Monoclinic Fr2Ag4Cu2Te3S from first principles

Fr2Ag4Cu2Te3S was modelled from FrAg2CuSe2 (C2/m; itself a constructed crystal) by replacing Se by Te, then replacing 25% of the Te by S in an ordered pattern.

r2SCAN: meta-GGA DFT (VASP), gave the structure
HSE06: hybrid DFT (VASP), relaxed for itself

Computing times, on virtual CPUs of a shared Intel Xeon server
Method | k-points | One run
r2SCAN (VASP) | 4×3×4 | 5.7 min on 12 CPUs
LAK (VASP) | 4×3×4 | 12 min on 6 CPUs
HSE06 (VASP) | 2×2×2 | 6.6 min on 16 CPUs
One run is the wall time to compute the 12-atom cell from scratch, at fixed geometry with those k-points, plus any analysis of its bands, orbitals and charges, which differs between methods. Semilocal runs correct the energies, forces and stresses of HSE06 (VASP) for a coarse k-mesh, and a single run's time leaves them out.

Spin-orbit coupling is left out of the properties listed below, though the crystal holds Te. The formation energy's elemental references include the S8 molecule. The HSE06 k-mesh is coarse, which can put its gap about 0.1 eV off.

The crystal is monoclinic (Cm). Its primitive cell in POSCAR format:
Fr2Ag4Cu2Te3S
1.0
0 6.082 0
9.5121 0 0.1513
4.9016 -3.041 -7.5497
Cu S Te Ag Fr
2 1 3 4 2
Direct
0.7592 0.7371 0.5183
0.2533 0.249 0.5065
0.8608 0.4789 0.7217
0.3875 0.9707 0.7751
0.6306 0.0199 0.2613
0.1202 0.5277 0.2403
0.9957 0.4966 0.499
0.5095 0.997 0.5171
0.5033 0.4966 0.499
0.0076 0.997 0.5171
0.9977 0.0276 0.9955
0.4745 0.5019 0.949

Property | Method and value
Band gap (eV) | r2SCAN gives 1.87, HSE06 gives 2.81
Formation energy (eV/atom) | r2SCAN gives −0.426, HSE06 gives −0.487
Volume per atom (Å³) | r2SCAN gives 36.77, HSE06 gives 38.61
Harmonic-mean electron mass (m_e) | r2SCAN gives 0.534

In r2SCAN the gap is indirect; the valence edge is mainly Cu d, Te p and Ag d. PBEsol in the program VASP disagrees on the formation energy, giving −0.282 eV/atom. LMBJ in the program VASP has no result, as it failed a test of convergence.

At 0 K, the machine-learned potential PET-MAD-S 1.6 finds no imaginary vibration in a supercell of 24 atoms. Its r2SCAN energy of mixing from FrAg2CuTe2 and FrAg2CuS2 in the C2/m structure is +5 meV/atom.